Relaxed structures from a DFT study of these cases:
- the etch step (*Si)2SiF2 + F2(g) → (*Si)SiF3 + *SiF (F2 breaking the Si-Si back bond; once the site has reacted with 1 HF) on Si(100)-(2×1), with one H on each dimer atom
- the etch step F2(g) → F (on a further Si and a further Si) + F (on the site's own Si), with the surface's Si-Si parted (the first reaction of F2 near the Si-Si back bond of (*Si)2SiF2; once the site has reacted with 1 HF) on Si(100)-(2×1), with one H on each dimer atom

They can include metastable forms and reference structures, such as a clean host or a free molecule. Learned potentials proposed many of the starting structures, and made any amorphous part.

A slab (FH23Si56), relaxed in r2SCAN+rVV10 with the first 32 atoms held:
80
Lattice="10.8715 0 0 0 10.8715 0 0 0 22.5" pbc="T T F"
H 0.806 0.806 6.005
H 6.239 0.804 6
H 1.912 1.912 6.005
H 7.35 1.914 6
H 3.524 3.524 6.005
H 8.957 3.522 6
H 4.63 4.63 6.005
H 10.068 4.632 6
H 0.804 6.239 6
H 6.242 6.242 6.005
H 7.348 7.348 6.005
H 1.914 7.35 6
H 3.522 8.957 6
H 8.959 8.959 6.005
H 4.632 10.068 6
H 10.066 10.066 6.005
Si 0 0 6.928
Si 5.436 0 6.928
Si 2.718 2.718 6.928
Si 8.154 2.718 6.928
Si 0 5.436 6.928
Si 5.436 5.436 6.928
Si 2.718 8.154 6.928
Si 8.154 8.154 6.928
Si 4.077 1.359 8.287
Si 9.513 1.359 8.287
Si 1.359 4.077 8.287
Si 6.795 4.077 8.287
Si 4.077 6.795 8.287
Si 9.513 6.795 8.287
Si 1.359 9.513 8.287
Si 6.795 9.513 8.287
Si 8.132 0.022 9.643
Si 5.46 2.693 9.642
Si 10.849 2.742 9.643
Si 8.173 5.414 9.643
Si 2.695 5.459 9.642
Si 0.024 8.129 9.642
Si 5.412 8.177 9.643
Si 2.74 10.851 9.644
Si 1.358 1.361 10.92
Si 4.078 4.076 10.916
Si 6.791 6.793 10.919
Si 9.513 9.512 10.916
Si 6.796 1.358 11.084
Si 9.509 4.076 11.079
Si 1.36 6.795 11.083
Si 4.076 9.514 11.081
Si 0.002 -0.001 12.233
Si 2.725 2.719 12.237
Si 5.436 5.429 12.237
Si 8.155 8.151 12.231
Si 8.158 2.715 12.484
Si 10.867 5.435 12.479
Si 2.717 8.157 12.482
Si 5.439 10.867 12.483
Si 9.592 1.277 13.726
Si 4.006 1.427 13.725
Si 1.425 4 13.724
Si 6.724 4.148 13.725
Si 4.154 6.728 13.724
Si 9.437 6.869 13.725
Si 6.875 9.431 13.726
Si 1.282 9.588 13.727
Si 2.214 0.505 14.946
Si 0.509 2.206 14.946
Si 4.939 3.212 14.943
Si 3.233 4.92 14.921
Si 7.649 5.938 14.945
Si 5.949 7.643 14.948
Si 10.366 8.658 14.946
Si 8.662 10.361 14.945
H 2.592 0.128 16.34
H 0.13 2.583 16.339
H 5.296 2.855 16.347
H 8.026 5.56 16.339
H 5.567 8.021 16.34
H 10.743 8.278 16.339
H 8.283 10.741 16.338
F 2.829 5.325 16.43

A slab (F2H24Si56), relaxed in r2SCAN+rVV10 with the first 32 atoms held:
82
Lattice="10.8715 0 0 0 10.8715 0 0 0 22.5" pbc="T T F"
H 0.806 0.806 6.005
H 6.239 0.804 6
H 1.912 1.912 6.005
H 7.35 1.914 6
H 3.524 3.524 6.005
H 8.957 3.522 6
H 4.63 4.63 6.005
H 10.068 4.632 6
H 0.804 6.239 6
H 6.242 6.242 6.005
H 7.348 7.348 6.005
H 1.914 7.35 6
H 3.522 8.957 6
H 8.959 8.959 6.005
H 4.632 10.068 6
H 10.066 10.066 6.005
Si 0 0 6.928
Si 5.436 0 6.928
Si 2.718 2.718 6.928
Si 8.154 2.718 6.928
Si 0 5.436 6.928
Si 5.436 5.436 6.928
Si 2.718 8.154 6.928
Si 8.154 8.154 6.928
Si 4.077 1.359 8.287
Si 9.513 1.359 8.287
Si 1.359 4.077 8.287
Si 6.795 4.077 8.287
Si 4.077 6.795 8.287
Si 9.513 6.795 8.287
Si 1.359 9.513 8.287
Si 6.795 9.513 8.287
Si 8.13 0.023 9.643
Si 5.462 2.692 9.645
Si 10.868 2.734 9.644
Si 8.16 5.42 9.642
Si 2.692 5.462 9.645
Si 0.022 8.132 9.643
Si 5.42 8.157 9.644
Si 2.734 10.866 9.642
Si 4.076 4.078 10.915
Si 9.512 9.513 10.917
Si 1.386 1.382 10.96
Si 9.513 4.079 11.039
Si 6.772 6.768 10.96
Si 4.075 9.512 11.039
Si 6.797 1.357 11.086
Si 1.356 6.798 11.084
Si 0.004 0.004 12.234
Si 8.15 8.15 12.234
Si 2.765 2.752 12.296
Si 5.401 5.389 12.296
Si 8.183 2.732 12.45
Si 10.836 5.436 12.453
Si 2.718 8.189 12.453
Si 5.421 10.842 12.451
Si 9.588 1.288 13.714
Si 4.032 1.394 13.739
Si 1.375 4.006 13.717
Si 6.76 4.121 13.739
Si 4.147 6.779 13.717
Si 9.433 6.877 13.727
Si 6.866 9.437 13.714
Si 1.277 9.592 13.727
Si 10.354 8.671 14.944
Si 8.657 10.368 14.923
Si 2.213 0.501 14.952
Si 0.498 2.199 14.956
Si 2.638 5.516 14.987
Si 7.653 5.941 14.952
Si 5.955 7.655 14.956
Si 5.586 2.568 15.057
H 6.601 1.553 15.467
F 1.604 6.549 15.652
F 3.33 4.824 16.249
H 2.576 0.121 16.349
H 0.117 2.579 16.347
H 5.016 3.137 16.3
H 8.032 5.577 16.349
H 5.574 8.036 16.347
H 8.29 10.735 16.322
H 10.685 8.341 16.356

A slab (F2H24Si56), relaxed in r2SCAN+rVV10 with the first 32 atoms held:
82
Lattice="10.8715 0 0 0 10.8715 0 0 0 25" pbc="T T F"
H 0.806 0.806 6.005
H 6.239 0.804 6
H 1.912 1.912 6.005
H 7.35 1.914 6
H 3.524 3.524 6.005
H 8.957 3.522 6
H 4.63 4.63 6.005
H 10.068 4.632 6
H 0.804 6.239 6
H 6.242 6.242 6.005
H 7.348 7.348 6.005
H 1.914 7.35 6
H 3.522 8.957 6
H 8.959 8.959 6.005
H 4.632 10.068 6
H 10.066 10.066 6.005
Si 0 0 6.928
Si 5.436 0 6.928
Si 2.718 2.718 6.928
Si 8.154 2.718 6.928
Si 0 5.436 6.928
Si 5.436 5.436 6.928
Si 2.718 8.154 6.928
Si 8.154 8.154 6.928
Si 4.077 1.359 8.287
Si 9.513 1.359 8.287
Si 1.359 4.077 8.287
Si 6.795 4.077 8.287
Si 4.077 6.795 8.287
Si 9.513 6.795 8.287
Si 1.359 9.513 8.287
Si 6.795 9.513 8.287
Si 8.13 0.023 9.643
Si 5.462 2.692 9.645
Si 10.868 2.734 9.644
Si 8.16 5.42 9.642
Si 2.692 5.462 9.645
Si 0.022 8.132 9.643
Si 5.42 8.157 9.644
Si 2.734 10.866 9.642
Si 4.076 4.078 10.915
Si 9.512 9.513 10.917
Si 1.386 1.382 10.96
Si 9.513 4.079 11.039
Si 6.772 6.768 10.961
Si 4.075 9.512 11.039
Si 6.797 1.357 11.086
Si 1.356 6.798 11.084
Si 0.004 0.004 12.234
Si 8.15 8.15 12.234
Si 2.765 2.752 12.296
Si 5.401 5.389 12.296
Si 8.183 2.733 12.451
Si 10.836 5.436 12.453
Si 2.718 8.189 12.453
Si 5.421 10.842 12.451
Si 9.588 1.288 13.714
Si 4.032 1.394 13.74
Si 1.374 4.006 13.717
Si 6.759 4.122 13.74
Si 4.147 6.779 13.717
Si 9.433 6.876 13.727
Si 6.866 9.438 13.715
Si 1.277 9.592 13.727
Si 10.354 8.671 14.944
Si 8.658 10.368 14.923
Si 2.213 0.501 14.952
Si 0.498 2.199 14.956
Si 2.64 5.514 14.987
Si 7.653 5.941 14.952
Si 5.954 7.655 14.956
Si 5.588 2.565 15.057
H 6.605 1.549 15.459
F 1.608 6.546 15.657
F 3.336 4.818 16.244
H 2.576 0.122 16.349
H 0.117 2.58 16.347
H 5.024 3.13 16.305
H 8.032 5.578 16.349
H 5.574 8.036 16.347
H 8.291 10.735 16.322
H 10.686 8.34 16.356

A slab (F4H24Si56), relaxed in r2SCAN+rVV10 with the first 32 atoms held:
84
Lattice="10.8715 0 0 0 10.8715 0 0 0 25" pbc="T T F"
H 0.806 0.806 6.005
H 6.239 0.804 6
H 1.912 1.912 6.005
H 7.35 1.914 6
H 3.524 3.524 6.005
H 8.957 3.522 6
H 4.63 4.63 6.005
H 10.068 4.632 6
H 0.804 6.239 6
H 6.242 6.242 6.005
H 7.348 7.348 6.005
H 1.914 7.35 6
H 3.522 8.957 6
H 8.959 8.959 6.005
H 4.632 10.068 6
H 10.066 10.066 6.005
Si 0 0 6.928
Si 5.436 0 6.928
Si 2.718 2.718 6.928
Si 8.154 2.718 6.928
Si 0 5.436 6.928
Si 5.436 5.436 6.928
Si 2.718 8.154 6.928
Si 8.154 8.154 6.928
Si 4.077 1.359 8.287
Si 9.513 1.359 8.287
Si 1.359 4.077 8.287
Si 6.795 4.077 8.287
Si 4.077 6.795 8.287
Si 9.513 6.795 8.287
Si 1.359 9.513 8.287
Si 6.795 9.513 8.287
Si 8.129 0.025 9.641
Si 0 2.732 9.649
Si 5.45 2.693 9.646
Si 8.176 5.413 9.616
Si 2.691 5.459 9.646
Si 0.028 8.122 9.642
Si 5.412 8.17 9.639
Si 2.73 0 9.669
Si 4.08 4.091 10.926
Si 6.826 6.803 10.897
Si 9.53 9.522 10.901
Si 1.401 1.423 11.001
Si 9.492 4.064 11.03
Si 6.779 1.352 11.08
Si 1.345 6.771 11.095
Si 4.057 9.485 11.074
Si 5.499 5.409 12.199
Si 8.162 8.173 12.218
Si 0.02 10.866 12.226
Si 8.164 2.718 12.448
Si 2.768 2.821 12.374
Si 10.789 5.423 12.448
Si 2.704 8.125 12.504
Si 5.399 10.855 12.457
Si 4.291 6.759 13.649
Si 9.543 1.234 13.681
Si 6.762 4.136 13.724
Si 9.416 6.886 13.719
Si 6.857 9.447 13.69
Si 1.27 9.572 13.736
Si 4.025 1.411 13.767
Si 1.248 3.991 13.778
F 3.692 5.563 14.611
Si 0.423 2.11 14.931
Si 10.331 8.675 14.948
Si 8.623 10.356 14.918
Si 2.198 0.485 14.95
Si 7.66 5.945 14.957
Si 5.992 7.677 14.95
Si 5.463 2.721 15.081
F 1.807 6.831 15.613
Si 1.529 5.264 15.706
H 6.414 1.804 15.778
H 4.712 3.48 16.113
H 0.051 2.475 16.327
F 0.066 5.242 16.343
H 8.043 5.573 16.348
H 5.542 8.059 16.32
H 8.242 10.754 16.303
H 2.548 0.118 16.353
H 10.648 8.337 16.361
F 2.469 4.673 16.828

A slab (F4H24Si56), relaxed in r2SCAN+rVV10 with the first 32 atoms held:
84
Lattice="10.8715 0 0 0 10.8715 0 0 0 25" pbc="T T F"
H 0.806 0.806 6.005
H 6.239 0.804 6
H 1.912 1.912 6.005
H 7.35 1.914 6
H 3.524 3.524 6.005
H 8.957 3.522 6
H 4.63 4.63 6.005
H 10.068 4.632 6
H 0.804 6.239 6
H 6.242 6.242 6.005
H 7.348 7.348 6.005
H 1.914 7.35 6
H 3.522 8.957 6
H 8.959 8.959 6.005
H 4.632 10.068 6
H 10.066 10.066 6.005
Si 0 0 6.928
Si 5.436 0 6.928
Si 2.718 2.718 6.928
Si 8.154 2.718 6.928
Si 0 5.436 6.928
Si 5.436 5.436 6.928
Si 2.718 8.154 6.928
Si 8.154 8.154 6.928
Si 4.077 1.359 8.287
Si 9.513 1.359 8.287
Si 1.359 4.077 8.287
Si 6.795 4.077 8.287
Si 4.077 6.795 8.287
Si 9.513 6.795 8.287
Si 1.359 9.513 8.287
Si 6.795 9.513 8.287
Si 8.129 0.025 9.641
Si 5.46 2.704 9.646
Si 10.856 2.742 9.639
Si 2.694 5.463 9.646
Si 0.032 8.126 9.642
Si 5.422 8.154 9.65
Si 2.741 10.849 9.615
Si 8.154 5.423 9.669
Si 1.351 1.327 10.897
Si 4.062 4.074 10.926
Si 9.504 9.496 10.901
Si 6.731 6.752 11.001
Si 4.09 9.533 11.03
Si 6.802 1.374 11.079
Si 9.541 4.097 11.074
Si 1.383 6.809 11.095
Si 2.744 2.654 12.199
Si 8.159 8.134 12.226
Si 10.852 10.864 12.218
Si 5.332 5.385 12.374
Si 2.731 8.237 12.448
Si 5.435 10.862 12.448
Si 8.171 2.755 12.457
Si 0.029 5.45 12.504
Si 1.395 3.863 13.65
Si 9.578 1.297 13.69
Si 4.017 1.392 13.724
Si 9.453 6.884 13.736
Si 6.92 9.482 13.681
Si 1.267 9.61 13.719
Si 6.743 4.129 13.767
Si 4.162 6.906 13.777
F 2.593 4.46 14.611
Si 7.669 5.956 14.95
Si 6.043 7.73 14.931
Si 10.349 8.695 14.948
Si 8.669 10.403 14.918
Si 2.209 0.494 14.957
Si 0.477 2.162 14.951
Si 5.433 2.69 15.081
F 1.322 6.345 15.615
Si 2.888 6.627 15.705
H 6.349 1.74 15.778
H 4.674 3.442 16.112
H 2.58 0.111 16.348
H 0.094 2.612 16.32
F 2.907 8.093 16.337
H 5.679 8.101 16.328
H 8.271 10.784 16.304
H 8.036 5.607 16.353
H 10.689 8.378 16.361
F 3.482 5.691 16.829
